Relaxed crystal structures

UO2Cl2 (Pnma), relaxed in r2SCAN:
{"group": "Pnma", "cell": {"a": 5.792, "b": 8.47, "c": 8.789}, "sites": [["U", "4c", 0.0665, 0.25, 0.0699], ["O", "4c", 0.8334, 0.25, 0.2092], ["O", "4c", 0.2999, 0.25, 0.9449], ["Cl", "8d", 0.1824, 0.942, 0.1256]]}

Ta2O3I4 (I4132), relaxed in r2SCAN:
{"group": "I4_132", "cell": {"a": 10.713}, "sites": [["Ta", "8a", 0.125, 0.125, 0.125], ["O", "12c", 0.125, 0, 0.25], ["I", "16e", 0.2713, 0.2713, 0.2713]]}

Ta2O3Br4 (I4132), relaxed in r2SCAN:
{"group": "I4_132", "cell": {"a": 10.654}, "sites": [["Ta", "8a", 0.125, 0.125, 0.125], ["O", "12c", 0.125, 0, 0.25], ["Br", "16e", 0.2602, 0.2602, 0.2602]]}

Ta2O3I4 (I41), relaxed in r2SCAN:
{"group": "I4_1", "cell": {"a": 10.574, "c": 10.039}, "sites": [["Ta", "8b", 0.1049, 0.6282, 0], ["O", "4a", 0, 0, 0.8245], ["O", "8b", 0.1308, 0.7528, 0.852], ["I", "8b", 0.028, 0.1926, 0.1277], ["I", "8b", 0.053, 0.1783, 0.5675]]}

Ti2O3Cl2 (I213), relaxed in r2SCAN:
{"group": "I2_13", "cell": {"a": 9.494}, "sites": [["Ti", "8a", 0.1718, 0.1718, 0.1718], ["O", "12b", 0.1564, 0, 0.25], ["Cl", "8a", 0.3059, 0.3059, 0.3059]]}

Ti5O7Cl6 (C2), relaxed in r2SCAN:
{"group": "C2", "cell": {"a": 11.601, "b": 8.828, "c": 11.997, "beta": 123.67}, "sites": [["Ti", "4c", 0.7629, 0.1718, 0.1825], ["Ti", "4c", 0.8201, 0.2882, 0.9354], ["Ti", "2b", 0, 0.0602, 0.5], ["O", "2a", 0, 0.2601, 0], ["O", "4c", 0.7958, 0.2668, 0.0702], ["O", "4c", 0.7272, -0.0226, 0.131], ["O", "4c", 0.9155, 0.1745, 0.3516], ["Cl", "4c", 0.8413, 0.9185, 0.4945], ["Cl", "4c", 0.5859, 0.2678, 0.1808], ["Cl", "4c", 0.6939, 0.1208, 0.7763]]}

Ta2O3I4 (R3), relaxed in r2SCAN:
{"group": "R3", "cell": {"a": 15.073, "c": 9.135}, "sites": [["Ta", "3a", 0, 0, 0.262], ["Ta", "9b", 0.9968, 0.2444, 0.2249], ["O", "9b", 0.9737, 0.1103, 0.2592], ["O", "9b", 0.0457, 0.3457, 0.0603], ["I", "3a", 0, 0, 0.5566], ["I", "3a", 0, 0, 0.9622], ["I", "9b", 0.8136, 0.1685, 0.0892], ["I", "9b", 0.2002, 0.3195, 0.2705]]}
